Relaxed structures: P212121 ZnO2H2(010) on P63/mmc MoSe2(0001)

2 cells of ZnO2H2(010) on 9 of MoSe2(0001), with [100] along [11-20]; the film is strained by +4.2% and +1.9% in the plane and −2.7% along its normal. The learned potential PET-MAD placed the film on the substrate, for up to three pairs of terminations. DFT then relaxed up to 6 Å on each side of the interface, with the rest of the substrate held and the rest of the film rigid, and the same atoms of each slab alone.

The interface (64 H, 36 Mo, 64 O, 72 Se and 32 Zn atoms), relaxed in r2SCAN+rVV10:
268
Lattice="9.9299 0 0 -4.9649 8.5995 0 0 0 57.6" pbc="T T F"
Se 1.66 0.955 6.78
Se 4.97 0.955 6.78
Se 8.28 0.955 6.78
Se 0.005 3.822 6.78
Se 3.315 3.822 6.78
Se 6.625 3.822 6.78
Se -1.65 6.688 6.78
Se 1.66 6.688 6.78
Se 4.97 6.688 6.78
Mo 0.003 1.91 8.435
Mo 3.313 1.91 8.435
Mo 6.623 1.91 8.435
Mo -1.652 4.777 8.435
Mo 1.658 4.777 8.435
Mo 4.968 4.777 8.435
Mo -3.307 7.643 8.435
Mo 0.003 7.643 8.435
Mo 3.313 7.643 8.435
Se 1.657 0.954 10.084
Se 4.967 0.954 10.084
Se 8.277 0.954 10.084
Se 0.002 3.82 10.084
Se 3.312 3.82 10.084
Se 6.622 3.82 10.084
Se -1.653 6.687 10.084
Se 1.657 6.687 10.084
Se 4.967 6.687 10.084
Se 0 1.911 13.368
Se 3.31 1.911 13.368
Se 6.62 1.911 13.368
Se -1.655 4.777 13.368
Se 1.655 4.777 13.368
Se 4.965 4.777 13.368
Se -3.31 7.644 13.368
Se 0 7.644 13.368
Se 3.31 7.644 13.368
Mo 1.655 0.956 15.028
Mo 4.965 0.956 15.028
Mo 8.275 0.956 15.028
Mo 0 3.822 15.028
Mo 3.31 3.822 15.028
Mo 6.62 3.822 15.028
Mo -1.655 6.689 15.028
Mo 1.655 6.689 15.028
Mo 4.965 6.689 15.028
Se 0 1.911 16.687
Se 3.31 1.911 16.687
Se 6.62 1.911 16.687
Se -1.655 4.777 16.687
Se 1.655 4.777 16.687
Se 4.965 4.777 16.687
Se -3.31 7.644 16.687
Se 0 7.644 16.687
Se 3.31 7.644 16.687
Se 1.655 0.956 19.931
Se 4.965 0.956 19.931
Se 8.275 0.956 19.931
Se 0 3.822 19.931
Se 3.31 3.822 19.931
Se 6.62 3.822 19.931
Se -1.655 6.689 19.931
Se 1.655 6.689 19.931
Se 4.965 6.689 19.931
Mo 0 1.911 21.591
Mo 3.31 1.911 21.591
Mo 6.62 1.911 21.591
Mo -1.655 4.777 21.591
Mo 1.655 4.777 21.591
Mo 4.965 4.777 21.591
Mo -3.31 7.644 21.591
Mo 0 7.644 21.591
Mo 3.31 7.644 21.591
Se 1.655 0.956 23.25
Se 4.965 0.956 23.25
Se 8.275 0.956 23.25
Se 0 3.822 23.25
Se 3.31 3.822 23.25
Se 6.62 3.822 23.25
Se -1.655 6.689 23.25
Se 1.655 6.689 23.25
Se 4.965 6.689 23.25
Se -0.021 1.959 26.515
Se 3.308 1.956 26.533
Se -1.671 4.845 26.505
Se 1.647 4.842 26.507
Se 4.961 4.838 26.515
Se -3.33 7.7 26.515
Se 0 7.713 26.532
Se 3.299 7.698 26.54
Se 6.61 1.963 26.551
Mo 1.63 1.007 28.171
Mo 4.958 1.005 28.208
Mo 8.273 1.009 28.197
Mo -0.013 3.883 28.154
Mo 3.301 3.886 28.165
Mo 6.613 3.894 28.182
Mo 1.641 6.737 28.192
Mo 4.961 6.737 28.187
Mo -1.667 6.758 28.166
Se -0.005 1.984 29.837
Se 3.271 1.977 29.824
Se 1.639 4.817 29.816
Se 4.95 4.832 29.833
Se -1.653 4.865 29.806
Se -3.32 7.7 29.844
Se 3.303 7.684 29.849
Se 6.628 1.982 29.856
Se -0.014 7.685 29.855
H 8.584 0.025 32.409
H 3.816 0.132 32.432
O 3.417 4.029 32.433
O -1.54 3.856 32.506
H -2.257 4.581 32.504
H 2.668 4.72 32.509
O 6.43 5.513 32.494
Zn 7.46 2.246 32.59
Zn 2.636 2.345 32.561
O 1.389 5.594 32.6
O 8.571 0.749 33.049
O 3.671 0.808 33.105
H -3.223 6.197 33.128
H 0.26 1.845 33.189
H 5.132 1.875 33.343
Zn 0.11 4.401 33.332
Zn 5.077 4.465 33.318
H 1.654 6.239 33.281
O 0.93 2.521 33.397
O 5.811 2.561 33.495
O -2.584 6.942 34.767
O 2.383 6.958 34.815
Zn 3.272 0.04 34.905
Zn 8.245 0.058 34.898
H -1.884 6.253 34.851
H 3.085 6.27 34.884
H 1.651 1.942 34.98
H 6.597 1.955 35.009
O -0.411 5.248 35.038
O 4.557 5.28 35.03
O 2.083 1.397 35.671
O 7.045 1.396 35.678
H -0.786 4.65 35.722
H 4.194 4.667 35.706
H 0.618 0.384 35.881
H 5.574 0.366 35.889
Zn 0.79 6.543 35.865
Zn 5.772 6.558 35.862
O -0.109 8.302 35.99
O 4.868 8.317 35.975
O -1.476 3.989 37.215
O 3.49 3.99 37.207
H -2.179 4.676 37.302
H 2.786 4.676 37.302
Zn 2.554 2.279 37.352
Zn 7.519 2.279 37.352
H 4.149 0.389 37.468
H 9.114 0.389 37.468
O 1.34 5.676 37.513
O 6.305 5.676 37.513
O 3.798 0.986 38.175
O 8.763 0.986 38.175
H -3.273 6.278 38.211
H 1.692 6.278 38.211
Zn 0.095 4.393 38.333
Zn 5.06 4.393 38.333
H 0.257 2.009 38.376
H 5.221 2.009 38.376
O 0.988 2.661 38.487
O 5.953 2.661 38.487
O -2.631 6.965 39.649
O 2.334 6.965 39.649
Zn 3.276 0.076 39.813
Zn 8.241 0.076 39.813
H -1.932 6.279 39.752
H 3.033 6.279 39.752
H 1.684 1.971 39.921
H 6.649 1.971 39.921
O -0.46 5.314 39.957
O 4.505 5.314 39.957
O 2.033 1.375 40.631
O 6.998 1.375 40.631
H -0.815 4.72 40.663
H 4.15 4.72 40.663
H 0.608 0.359 40.846
H 5.573 0.359 40.846
Zn 0.778 6.585 40.804
Zn 5.743 6.585 40.804
O -0.126 8.309 40.955
O 4.839 8.309 40.955
O -1.476 3.993 42.123
O 3.489 3.993 42.123
H -2.179 4.676 42.224
H 2.786 4.676 42.224
Zn 2.554 2.279 42.274
Zn 7.519 2.279 42.274
H 4.149 0.389 42.39
H 9.114 0.389 42.39
O 1.34 5.676 42.435
O 6.305 5.676 42.435
O 3.798 0.986 43.098
O 8.763 0.986 43.098
H -3.273 6.278 43.133
H 1.692 6.278 43.133
H 0.257 2.009 43.297
H 5.221 2.009 43.297
Zn 0.095 4.393 43.255
Zn 5.06 4.393 43.255
O 0.988 2.661 43.409
O 5.953 2.661 43.409
O -2.631 6.965 44.571
O 2.334 6.965 44.571
Zn 3.276 0.076 44.735
Zn 8.241 0.076 44.735
H -1.932 6.279 44.674
H 3.033 6.279 44.674
H 1.684 1.971 44.843
H 6.649 1.971 44.843
O -0.46 5.314 44.879
O 4.505 5.314 44.879
O 2.033 1.375 45.553
O 6.998 1.375 45.553
H -0.815 4.72 45.585
H 4.15 4.72 45.585
Zn 0.778 6.585 45.726
Zn 5.743 6.585 45.726
H 0.608 0.359 45.768
H 5.573 0.359 45.768
O -0.126 8.309 45.877
O 4.839 8.309 45.877
O -1.501 4.012 47.059
O 3.464 4.012 47.059
Zn 2.57 2.248 47.21
Zn 7.535 2.248 47.21
H -2.224 4.67 47.165
H 2.741 4.67 47.165
H 4.125 0.368 47.445
H 9.09 0.368 47.445
O 1.3 5.684 47.368
O 6.265 5.684 47.368
H -3.216 6.253 48.03
H 1.749 6.253 48.03
O 3.769 0.998 48.105
O 8.734 0.998 48.105
Zn 0.086 4.349 48.14
Zn 5.051 4.349 48.14
H 0.281 1.968 48.208
H 5.246 1.968 48.208
O 0.979 2.662 48.264
O 5.943 2.662 48.264
O -2.503 6.93 49.54
O 2.462 6.93 49.54
H -1.875 6.22 49.762
H 3.09 6.22 49.762
Zn 3.243 0.238 49.88
Zn 8.208 0.238 49.88
H 1.58 1.911 49.916
H 6.545 1.911 49.916
O -0.274 5.17 49.924
O 4.691 5.17 49.924
Zn 0.719 6.782 50.27
Zn 5.684 6.782 50.27
O 1.847 1.269 50.592
O 6.812 1.269 50.592
H -0.263 4.501 50.616
H 4.702 4.501 50.616
H 0.611 0.426 50.8
H 5.576 0.426 50.8
O -0.133 8.306 50.822
O 4.832 8.306 50.822

The strained slab of P212121 ZnO2H2(010) alone (64 H, 64 O and 32 Zn atoms), relaxed in r2SCAN+rVV10:
160
Lattice="9.9299 0 0 -4.9649 8.5995 0 0 0 32" pbc="T T F"
O -1.476 3.989 6.71
O 3.489 3.989 6.709
H -2.22 4.701 6.733
H 2.745 4.701 6.732
H 3.63 0.204 6.913
H 8.594 0.204 6.914
O 1.498 5.552 6.944
O 6.463 5.552 6.944
Zn 2.636 2.473 7.283
Zn 7.6 2.473 7.284
O 3.637 0.865 7.614
O 8.601 0.865 7.614
H -3.187 6.191 7.618
H 1.778 6.191 7.618
Zn 0.11 4.513 7.667
Zn 5.075 4.513 7.666
H 0.266 1.892 7.763
H 5.23 1.892 7.763
O 0.887 2.608 7.992
O 5.852 2.607 7.992
H -1.883 6.258 9.318
H 3.084 6.26 9.319
O -2.585 6.947 9.258
O 2.381 6.948 9.259
Zn 3.267 0.042 9.394
Zn 8.232 0.042 9.395
O -0.413 5.27 9.436
O 4.551 5.27 9.436
H 1.588 1.936 9.503
H 6.553 1.936 9.503
H -0.769 4.647 10.103
H 4.196 4.646 10.103
O 2.06 1.385 10.165
O 7.025 1.385 10.165
Zn 0.793 6.528 10.313
Zn 5.758 6.528 10.313
H 0.609 0.35 10.377
H 5.574 0.35 10.376
O -0.112 8.289 10.467
O 4.854 8.289 10.468
O -1.479 3.994 11.672
O 3.486 3.994 11.672
Zn 2.549 2.282 11.821
Zn 7.514 2.282 11.821
H -2.183 4.679 11.771
H 2.782 4.679 11.771
H 4.144 0.392 11.937
H 9.109 0.392 11.937
O 1.335 5.679 11.981
O 6.3 5.679 11.981
O 3.793 0.989 12.644
O 8.758 0.989 12.644
H -3.277 6.281 12.68
H 1.688 6.281 12.68
H 0.252 2.012 12.844
H 5.217 2.012 12.844
Zn 0.091 4.396 12.802
Zn 5.056 4.396 12.802
O 0.983 2.664 12.955
O 5.948 2.664 12.955
O -2.635 6.968 14.118
O 2.33 6.968 14.118
H -1.937 6.282 14.22
H 3.028 6.282 14.22
Zn 3.271 0.079 14.281
Zn 8.236 0.079 14.281
H 1.679 1.974 14.389
H 6.644 1.974 14.389
O -0.465 5.317 14.425
O 4.5 5.317 14.425
O 2.029 1.378 15.1
O 6.993 1.378 15.1
H -0.82 4.723 15.132
H 4.145 4.723 15.132
H 0.603 0.362 15.314
H 5.568 0.362 15.314
Zn 0.773 6.588 15.272
Zn 5.738 6.588 15.272
O -0.131 8.312 15.424
O 4.834 8.312 15.424
O -1.481 3.996 16.591
O 3.484 3.996 16.591
Zn 2.549 2.282 16.743
Zn 7.514 2.282 16.743
H -2.183 4.679 16.693
H 2.782 4.679 16.693
H 4.144 0.392 16.859
H 9.109 0.392 16.859
O 1.335 5.679 16.903
O 6.3 5.679 16.903
O 3.793 0.989 17.566
O 8.758 0.989 17.566
H -3.277 6.281 17.602
H 1.688 6.281 17.602
Zn 0.091 4.396 17.724
Zn 5.056 4.396 17.724
H 0.252 2.012 17.766
H 5.217 2.012 17.766
O 0.983 2.664 17.877
O 5.948 2.664 17.877
O -2.635 6.968 19.04
O 2.33 6.968 19.04
H -1.937 6.282 19.142
H 3.028 6.282 19.142
Zn 3.271 0.079 19.203
Zn 8.236 0.079 19.203
H 1.679 1.974 19.311
H 6.644 1.974 19.311
O -0.465 5.317 19.347
O 4.5 5.317 19.347
O 2.029 1.378 20.021
O 6.993 1.378 20.021
H -0.82 4.723 20.053
H 4.145 4.723 20.053
H 0.603 0.362 20.236
H 5.568 0.362 20.236
Zn 0.773 6.588 20.194
Zn 5.738 6.588 20.194
O -0.131 8.312 20.346
O 4.834 8.312 20.346
O -1.506 4.015 21.527
O 3.459 4.015 21.527
H -2.228 4.673 21.634
H 2.736 4.673 21.634
Zn 2.565 2.251 21.678
Zn 7.531 2.251 21.678
O 1.296 5.688 21.836
O 6.261 5.688 21.836
H 4.12 0.372 21.914
H 9.085 0.372 21.914
H -3.22 6.257 22.499
H 1.745 6.257 22.499
O 3.764 1.001 22.573
O 8.729 1.001 22.573
Zn 0.081 4.352 22.608
Zn 5.046 4.352 22.608
H 0.276 1.971 22.676
H 5.241 1.971 22.676
O 0.974 2.665 22.732
O 5.939 2.665 22.732
O -2.508 6.933 24.009
O 2.457 6.933 24.009
H -1.88 6.223 24.231
H 3.085 6.223 24.231
Zn 3.238 0.241 24.349
Zn 8.203 0.241 24.349
H 1.575 1.914 24.385
H 6.54 1.914 24.385
O -0.279 5.173 24.392
O 4.686 5.173 24.392
Zn 0.715 6.785 24.739
Zn 5.68 6.785 24.739
O 1.842 1.272 25.06
O 6.807 1.272 25.06
H -0.268 4.504 25.084
H 4.697 4.504 25.084
H 0.606 0.429 25.269
H 5.571 0.429 25.269
O -0.137 8.309 25.291
O 4.828 8.309 25.291
